Relaxed surfaces of RuSr2O4 (Pbam)

Miller indices refer to the conventional cell with roughly a = 6.0 Å, b = 9.9 Å, c = 3.2 Å. A slab's termination, or an adsorbate's site, needn't be the most stable one. Unless it was free, the lattice is the bulk crystal's, which may come from another functional.

A (201) slab (48 O, 12 Ru and 24 Sr atoms), relaxed in r2SCAN:
84
Lattice="9.0172 0 0 0 9.7241 0 0 0 28.1466" pbc="T T F"
Sr 3.256 6.728 7.741
Sr 7.765 7.856 7.741
O 0.89 6.792 7.937
O 5.398 7.793 7.937
O 7.571 5.329 8.464
O 3.063 9.256 8.462
O 7.088 0.309 8.737
O 2.58 4.551 8.737
Ru 0.485 5.027 8.713
Ru 4.994 9.558 8.713
Sr 2.265 2.057 8.816
Sr 6.773 2.804 8.817
O 4.632 1.714 8.922
O 0.124 3.147 8.92
Sr 5.93 6.427 9.983
Sr 1.422 8.159 9.982
O 3.489 6.7 10.169
O 7.998 7.885 10.169
O 1.027 5.365 10.569
O 5.536 9.22 10.569
Ru 3.03 4.892 10.748
Ru 7.538 9.694 10.747
O 0.517 0.494 10.974
O 5.025 4.368 10.974
O 7.018 1.822 11.145
O 2.51 3.04 11.145
Sr 4.588 1.834 11.393
Sr 0.08 3.027 11.392
Sr 8.446 6.593 12.202
Sr 3.937 7.992 12.202
O 6.001 6.664 12.418
O 1.492 7.922 12.418
O 3.449 5.34 12.763
O 7.957 9.245 12.763
Ru 0.994 -0.001 12.974
Ru 5.503 4.862 12.974
O 3.045 0.486 13.165
O 7.554 4.375 13.165
O 0.488 1.807 13.503
O 4.997 3.055 13.504
Sr 7.065 1.763 13.672
Sr 2.556 3.099 13.672
Sr 1.942 6.625 14.475
Sr 6.45 7.961 14.475
O 8.518 6.669 14.643
O 4.01 7.917 14.643
O 5.962 5.348 14.982
O 1.453 9.237 14.982
Ru 3.504 0 15.173
Ru 8.013 4.861 15.173
O 5.558 0.478 15.384
O 1.05 4.383 15.384
O 3.006 1.802 15.728
O 7.515 3.06 15.728
Sr 0.561 1.731 15.945
Sr 5.07 3.13 15.945
Sr 4.419 6.696 16.754
Sr 8.927 7.889 16.754
O 1.989 6.684 17.002
O 6.497 7.902 17.002
O 8.49 5.356 17.173
O 3.982 9.23 17.172
Ru 5.977 0.029 17.399
Ru 1.469 4.832 17.399
O 7.98 0.503 17.578
O 3.471 4.358 17.578
O 5.518 1.838 17.978
O 1.009 3.023 17.978
Sr 3.077 1.565 18.164
Sr 7.585 3.297 18.164
O 4.375 6.576 19.225
O 8.883 8.009 19.226
Sr 6.742 6.919 19.33
Sr 2.234 7.666 19.33
Ru 8.522 0.165 19.434
Ru 4.013 4.696 19.434
O 1.919 5.171 19.409
O 6.427 9.413 19.409
O 1.436 0.467 19.683
O 5.944 4.394 19.684
O 8.117 1.93 20.209
O 3.609 2.931 20.209
Sr 5.751 1.866 20.405
Sr 1.242 2.994 20.405

A (221) slab (48 O, 12 Ru and 24 Sr atoms), relaxed in r2SCAN:
84
Lattice="9.0172 0 0 4.0099 10.7069 0 0 0 27.118" pbc="T T F"
O 6.136 2.483 7.494
Sr 3.915 2.881 7.555
Sr 8.159 3.599 7.781
O 1.614 3.609 8.058
Sr 4.903 7.273 8.499
O 4.128 4.973 8.575
O 9.115 5.825 8.636
Ru 2.022 5.376 8.71
O 11.535 7.238 8.701
Sr 9.498 8.488 8.978
O 2.036 0.142 9.122
O 8.627 1.672 9.091
O 7.095 8.279 9.237
Ru 4.084 10.538 9.176
Sr 6.213 1.505 9.674
O 11.369 10.003 9.729
O 4.027 2.582 10.102
Sr 1.587 2.452 10.263
O 4.767 9.072 10.337
Ru 4.56 4.424 10.541
Sr 7.505 6.223 10.492
O 6.565 3.89 10.551
O 2.538 4.918 10.557
Ru 6.665 9.65 10.557
O 5.031 6.297 10.743
O 8.538 10.116 10.867
Sr 2.913 7.671 11.115
O 9.525 7.455 11.256
O 2.009 0.385 11.772
Sr 8.501 0.373 12.006
O 7.015 8.45 12.151
O 6.49 1.628 12.293
Sr 4.068 1.57 12.393
O 9.056 2.92 12.503
Ru 7.007 3.482 12.548
Sr 9.991 5.332 12.529
O 4.96 4.005 12.561
Ru 9.053 8.817 12.552
O 7.542 5.35 12.777
O 11.067 9.179 13.007
Sr 5.44 6.611 13.117
O 2.988 6.497 13.33
O 8.528 10.227 13.786
Sr 6.075 10.113 13.998
O 9.466 7.545 14.108
O 8.981 0.667 14.338
Sr 6.532 0.685 14.587
O 2.546 2.012 14.555
Ru 9.516 2.535 14.568
O 7.467 3.097 14.612
Ru 11.48 7.907 14.563
Sr 3.437 4.447 14.722
O 10.033 4.389 14.823
O 4.5 8.274 14.965
Sr 8.022 5.644 15.11
O 5.497 5.632 15.343
O 11.008 9.268 15.86
Sr 8.602 9.052 16.001
O 2.978 6.608 16.249
O 6.485 10.427 16.373
O 4.968 1.099 16.559
Ru 2.946 1.593 16.575
O 0.941 2.127 16.565
Ru 4.85 7.074 16.559
Sr 4.011 10.501 16.624
O 6.749 7.652 16.779
Sr 5.919 3.565 16.853
O 3.479 3.435 17.014
Sr 10.31 4.512 17.442
O 9.164 6.72 17.387
Ru 7.431 6.186 17.94
O 4.421 8.445 17.879
O 7.896 4.345 18.025
O 5.47 5.875 17.994
Sr 11.035 8.236 18.137
Ru 5.484 0.641 18.406
O 8.998 9.486 18.415
O 7.408 0.191 18.48
O 3.378 1.044 18.541
Sr 6.613 9.451 18.617
O 5.892 2.408 19.058
Sr 8.364 2.418 19.335
Sr 3.591 3.137 19.561
O 1.37 3.534 19.622

A (111) slab (64 O, 16 Ru and 32 Sr atoms), relaxed in r2SCAN:
112
Lattice="11.4332 0 0 5.108 12.2383 0 0 0 25.7897" pbc="T T F"
O 7.255 3.065 7.823
O 4.092 9.184 7.823
Sr 2.992 0.135 7.999
Sr 11.263 6.255 7.999
Sr 8.025 0.77 8.25
Sr 4.863 6.889 8.25
O 5.294 0.169 8.427
O 7.034 5.889 8.428
O 13.565 6.288 8.427
O 15.305 12.008 8.429
O 11.984 4.065 8.471
O 8.822 10.184 8.471
O 4.282 4.612 8.843
O 12.553 10.731 8.843
Ru 8.079 4.313 8.919
Ru 2.415 4.368 8.949
Ru 4.916 10.433 8.919
Ru 10.686 10.488 8.949
Sr 11.489 1.732 8.998
Sr 8.326 7.852 8.998
Sr 5.343 2.482 9.248
Sr 13.613 8.601 9.248
O 2.686 2.269 9.382
O 10.957 8.388 9.382
O 9.465 5.674 9.512
O 6.302 11.794 9.513
O 9.33 2.724 9.781
O 6.168 8.844 9.781
O 7.172 1.157 10.563
O 4.009 7.276 10.563
O 7.256 3.97 10.671
O 15.527 10.089 10.671
Sr 11.07 4.374 10.811
Sr 7.907 10.493 10.811
O 2.265 4.344 10.898
O 10.535 10.463 10.898
Sr 5.037 5.139 11.146
Sr 13.307 11.258 11.146
O 12.034 2.18 11.368
O 8.871 8.299 11.368
Ru 2.533 2.405 11.512
Ru 8.288 2.423 11.531
Ru 5.125 8.542 11.531
Ru 10.804 8.524 11.512
O 4.46 2.714 11.587
O 12.731 8.833 11.586
Sr 8.45 5.962 11.82
Sr 5.287 12.081 11.82
Sr 5.383 0.509 12.109
Sr 13.653 6.628 12.109
O 2.763 0.444 12.199
O 11.033 6.564 12.199
O 9.341 0.887 12.468
O 9.395 3.758 12.463
O 6.178 7.006 12.468
O 6.232 9.877 12.463
O 7.2 2.128 13.322
O 3.984 5.376 13.327
O 4.038 8.247 13.322
O 12.254 11.495 13.326
O 2.345 2.571 13.591
O 10.616 8.69 13.591
Sr 11.158 2.506 13.681
Sr 7.996 8.626 13.681
Sr 4.929 3.172 13.97
Sr 13.2 9.291 13.97
O 0.648 0.301 14.203
O 8.918 6.42 14.203
Ru 2.575 0.61 14.277
Ru 8.253 0.592 14.259
Ru 5.091 6.711 14.259
Ru 10.845 6.729 14.277
O 4.507 0.835 14.421
O 12.778 6.954 14.421
Sr 8.342 3.995 14.644
Sr 5.179 10.114 14.644
O 11.114 4.791 14.892
O 7.951 10.91 14.892
Sr 2.309 4.76 14.978
Sr 10.579 10.879 14.978
O 6.123 5.164 15.119
O 14.393 11.283 15.118
O 9.369 1.858 15.227
O 6.207 7.977 15.226
O 7.211 0.29 16.008
O 4.048 6.41 16.008
O 3.914 3.46 16.277
O 12.184 9.579 16.277
O 2.422 0.746 16.407
O 10.693 6.865 16.407
Sr 11.199 0.533 16.542
Sr 8.036 6.652 16.542
Sr 5.052 1.283 16.792
Ru 10.963 4.766 16.84
Sr 13.323 7.402 16.792
Ru 7.801 10.885 16.84
O 9.096 4.523 16.947
Ru 5.3 4.821 16.87
O 5.934 10.642 16.947
Ru 13.57 10.94 16.87
O 12.827 5.069 17.319
O 9.665 11.188 17.319
O 11.247 2.846 17.362
O 6.344 3.245 17.361
O 8.084 8.965 17.362
O 14.615 9.364 17.361
Sr 8.516 2.245 17.54
Sr 5.354 8.364 17.54
Sr 2.116 2.88 17.791
Sr 10.386 8.999 17.791
O 6.124 6.069 17.967
O 14.395 12.189 17.967

A (041) slab (48 O, 12 Ru and 24 Sr atoms), relaxed in r2SCAN:
84
Lattice="6.0132 0 0 0 16.5881 0 0 0 26.4323" pbc="T T F"
Sr 5.954 2.546 7.798
O 0.714 4.634 7.848
Sr 3.066 10.84 7.798
O 2.292 12.928 7.848
O 4.039 8.201 7.881
O 4.981 16.495 7.881
Sr 2.583 5.826 8.364
Sr 0.424 14.12 8.364
Ru 3.447 0.341 8.725
Ru 5.573 8.635 8.725
O 3.941 3.897 8.839
O 5.078 12.192 8.839
O 2.054 1.77 9.032
O 0.952 10.064 9.032
O 0.755 7.377 9.426
O 2.252 15.672 9.426
O 4.512 1.562 9.878
Sr 5.685 5.187 9.872
O 4.507 9.856 9.878
Sr 3.334 13.481 9.872
Ru 3.164 2.978 10.32
Ru 5.856 11.272 10.32
Sr 0.557 0.38 10.645
Sr 2.45 8.674 10.645
O 3.778 6.61 10.715
O 5.241 14.904 10.715
O 1.888 4.517 10.878
O 1.119 12.811 10.878
O 2.382 1.802 11.73
O 4.289 4.004 11.706
O 0.624 10.096 11.73
O 4.731 12.298 11.706
Sr 5.481 7.95 11.858
Sr 3.538 16.244 11.858
Ru 3.053 5.595 12.219
Ru 5.967 13.889 12.219
Sr 0.565 3.135 12.644
Sr 2.442 11.429 12.644
O 5.321 1.022 12.74
O 3.699 9.316 12.74
O 1.771 7.19 12.786
O 1.235 15.484 12.786
O 4.242 6.677 13.645
O 4.778 14.971 13.645
O 2.314 4.552 13.691
O 0.693 12.846 13.691
Sr 3.571 2.439 13.786
Sr 5.449 10.733 13.786
Ru 2.96 8.273 14.212
Ru 0.047 16.567 14.212
Sr 0.532 5.918 14.573
Sr 2.475 14.212 14.573
O 1.282 1.57 14.724
O 5.389 3.772 14.7
O 1.725 9.864 14.724
O 3.631 12.066 14.7
O 4.894 1.056 15.552
O 4.125 9.35 15.552
O 2.235 7.258 15.716
O 0.772 15.552 15.716
Sr 3.563 5.194 15.785
Sr 5.456 13.488 15.785
Ru 0.157 2.596 16.11
Ru 2.85 10.89 16.11
Sr 2.679 0.387 16.559
O 1.506 4.012 16.553
Sr 0.328 8.681 16.559
O 1.501 12.306 16.553
O 5.258 6.49 17.005
O 3.761 14.785 17.005
O 5.061 3.804 17.399
O 3.959 12.098 17.399
O 0.935 1.676 17.592
O 2.072 9.97 17.592
Ru 0.44 5.233 17.706
Ru 2.566 13.527 17.706
Sr 3.43 8.042 18.066
Sr 5.59 16.336 18.066
O 1.974 5.667 18.55
O 1.032 13.961 18.55
O 3.721 0.941 18.583
Sr 2.948 3.028 18.632
O 5.299 9.235 18.583
Sr 0.059 11.323 18.632

A (121) slab (80 O, 20 Ru and 40 Sr atoms), relaxed in r2SCAN:
140
Lattice="11.8199 0 0 3.82 13.236 0 0 0 27.9571" pbc="T T F"
O 15.017 12.625 7.603
Sr 5.55 11.497 7.803
Sr 3.537 4.803 7.859
O 2.437 2.709 8.207
Sr 12.187 1.559 8.387
Sr 2.55 8.025 8.483
O 4.403 9.603 8.459
Ru 13.572 11.921 8.466
O 7.106 9.916 8.66
O 1.741 5.855 8.822
O 5.014 3.307 8.932
O 13.192 10.138 8.99
O 10.444 10.636 9.006
O 11.031 3.465 9.143
O 8.408 4.072 9.071
Ru 3.83 1.727 9.18
Ru 5.853 8.474 9.222
Sr 7.409 1.947 9.326
Sr 9.374 8.454 9.262
O 4.533 6.815 9.42
O 6.273 13.232 9.389
O 5.347 0.653 9.545
O 7.291 7.316 9.51
O 12.261 12.873 9.481
Sr 6.463 5.067 9.936
Sr 8.43 11.624 9.91
O 10.048 6.223 9.955
Sr 1.454 3.886 10.267
Ru 9.819 4.344 10.292
Ru 11.753 10.917 10.298
Sr 3.477 10.407 10.569
O 0.54 1.49 10.812
Sr 12.266 6.777 10.832
O 2.492 8.216 10.888
O 3.233 1.963 11.02
Sr 10.287 0.289 11.091
O 5.241 8.623 11.088
O 11.288 9.193 11.245
O 9.308 2.519 11.269
O 6.556 2.882 11.449
O 8.511 9.505 11.399
Ru 2.002 0.399 11.475
Ru 3.945 7.06 11.49
O 11.391 4.568 11.577
O 13.254 11.239 11.578
O 10.446 11.562 11.727
O 8.482 4.924 11.848
O 2.617 5.522 11.945
Sr 5.668 0.693 12.021
O 5.474 5.978 12
Sr 7.668 7.28 11.963
O 4.526 12.104 11.992
O 7.381 12.575 11.993
Sr 4.491 3.759 12.429
Sr 6.49 10.381 12.517
Ru 7.982 3.143 12.746
Ru 9.899 9.772 12.727
Sr 11.518 2.594 12.924
Sr 13.362 9.183 12.935
O 1.522 0.814 13.448
O 12.408 7.007 13.38
O 10.515 0.393 13.472
Sr 10.382 5.613 13.451
O 3.419 7.435 13.457
Sr 12.269 12.256 13.532
O 7.447 1.345 13.733
O 9.375 8.005 13.75
O 4.622 1.771 13.924
Ru 2.079 5.894 13.941
O 6.579 8.338 13.926
O 9.465 3.383 14.028
O 11.328 10.051 14.027
Ru 4.008 12.496 14.011
O 6.64 3.809 14.219
O 8.532 10.385 14.203
Sr 5.638 6.134 14.421
O 12.566 4.339 14.505
O 3.572 4.761 14.48
O 14.488 10.954 14.495
Sr 7.525 12.776 14.501
O 5.5 11.382 14.573
Sr 2.569 2.56 15.028
Sr 4.545 9.206 15.017
Ru 6.105 2.011 15.206
Ru 8.008 8.617 15.225
Sr 11.417 8.009 15.435
Sr 9.597 1.395 15.523
Sr 8.419 4.461 15.931
O 10.526 5.814 15.959
O 13.382 6.286 15.96
Sr 10.239 11.109 15.989
O 12.433 12.411 15.953
O 15.29 12.867 16.007
O 5.605 0.23 16.103
O 7.461 6.828 16.226
O 2.696 0.585 16.375
O 4.653 7.151 16.375
O 7.531 2.272 16.503
Ru 12.085 4.754 16.477
Ru 13.963 11.329 16.462
O 9.397 8.884 16.554
O 4.779 2.635 16.684
O 6.619 9.196 16.707
O 10.854 3.19 16.932
Sr 3.8 4.865 16.862
O 12.667 9.766 16.864
O 1.728 3.663 17.14
O 3.595 10.173 17.064
Sr 5.642 11.612 17.12
Sr 2.611 7.982 17.383
Ru 4.268 0.81 17.66
Sr 0.813 1.267 17.685
Ru 6.154 7.472 17.654
Sr 7.625 0.086 18.016
Sr 9.478 6.765 18.043
O 7.86 12.166 17.996
O 8.74 4.499 18.407
O 10.616 11.074 18.443
O 5.646 5.516 18.471
O 13.374 11.574 18.532
Sr 6.678 3.206 18.626
O 11.635 5.157 18.563
Sr 8.533 9.936 18.691
Ru 12.055 9.915 18.73
O 3.056 1.688 18.809
Ru 10.258 3.426 18.772
O 5.679 1.081 18.881
O 7.463 7.754 18.947
O 9.075 1.845 19.019
O 4.716 8.251 18.963
O 4.347 12.534 19.13
O 10.801 8.473 19.292
Ru 4.335 6.468 19.487
O 13.504 8.786 19.493
Sr 3.537 10.364 19.469
Sr 1.901 3.594 19.565
O 11.651 2.444 19.745
Sr 10.551 0.35 20.093
Sr 12.358 6.892 20.149
O 2.891 5.764 20.35

A (010) slab (32 O, 8 Ru and 16 Sr atoms), relaxed in r2SCAN with the first 28 atoms held:
56
Lattice="6.0132 0 0 0 6.7195 0 0 0 33.5881" pbc="T T F"
O 2.252 0 12.614
Sr 0.467 1.68 12.562
O 2.252 3.36 12.614
Sr 0.467 5.04 12.562
O 5.258 0 13.883
Sr 3.474 1.68 13.935
O 5.258 3.36 13.883
Sr 3.474 5.04 13.935
O 1.201 1.68 15.195
O 1.201 5.04 15.195
Ru 0 0 15.68
Ru 0 3.36 15.68
O 4.812 1.68 16.164
O 4.812 5.04 16.164
Sr 2.539 1.68 17.424
Sr 2.539 5.04 17.424
O 0.755 0 17.476
O 0.755 3.36 17.476
O 3.762 0 18.745
O 3.762 3.36 18.745
Sr 5.546 1.68 18.797
Sr 5.546 5.04 18.797
O 1.805 1.68 20.057
O 1.805 5.04 20.057
Ru 3.007 0 20.542
Ru 3.007 3.36 20.542
O 4.208 1.68 21.026
O 4.208 5.04 21.026
O 0.674 0 7.812
Sr 2.293 1.68 7.806
O 0.674 3.36 7.812
Sr 2.293 5.04 7.806
O 3.701 0 8.979
O 3.701 3.36 8.979
Sr 5.52 1.68 9.112
Sr 5.52 5.04 9.112
O 1.796 1.68 10.352
O 1.796 5.04 10.352
Ru 2.998 0 10.811
Ru 2.998 3.36 10.812
O 4.193 1.68 11.302
O 4.193 5.04 11.302
Sr 0.463 1.68 22.213
Sr 0.463 5.04 22.213
O 2.252 0 22.346
O 2.252 3.36 22.346
O 5.189 0 23.514
O 5.189 3.36 23.514
Sr 3.372 1.68 23.83
Sr 3.372 5.04 23.83
O 1.115 1.68 24.778
O 1.115 5.04 24.778
Ru 5.988 0 25.199
Ru 5.988 3.36 25.199
O 4.966 1.68 25.755
O 4.966 5.04 25.755
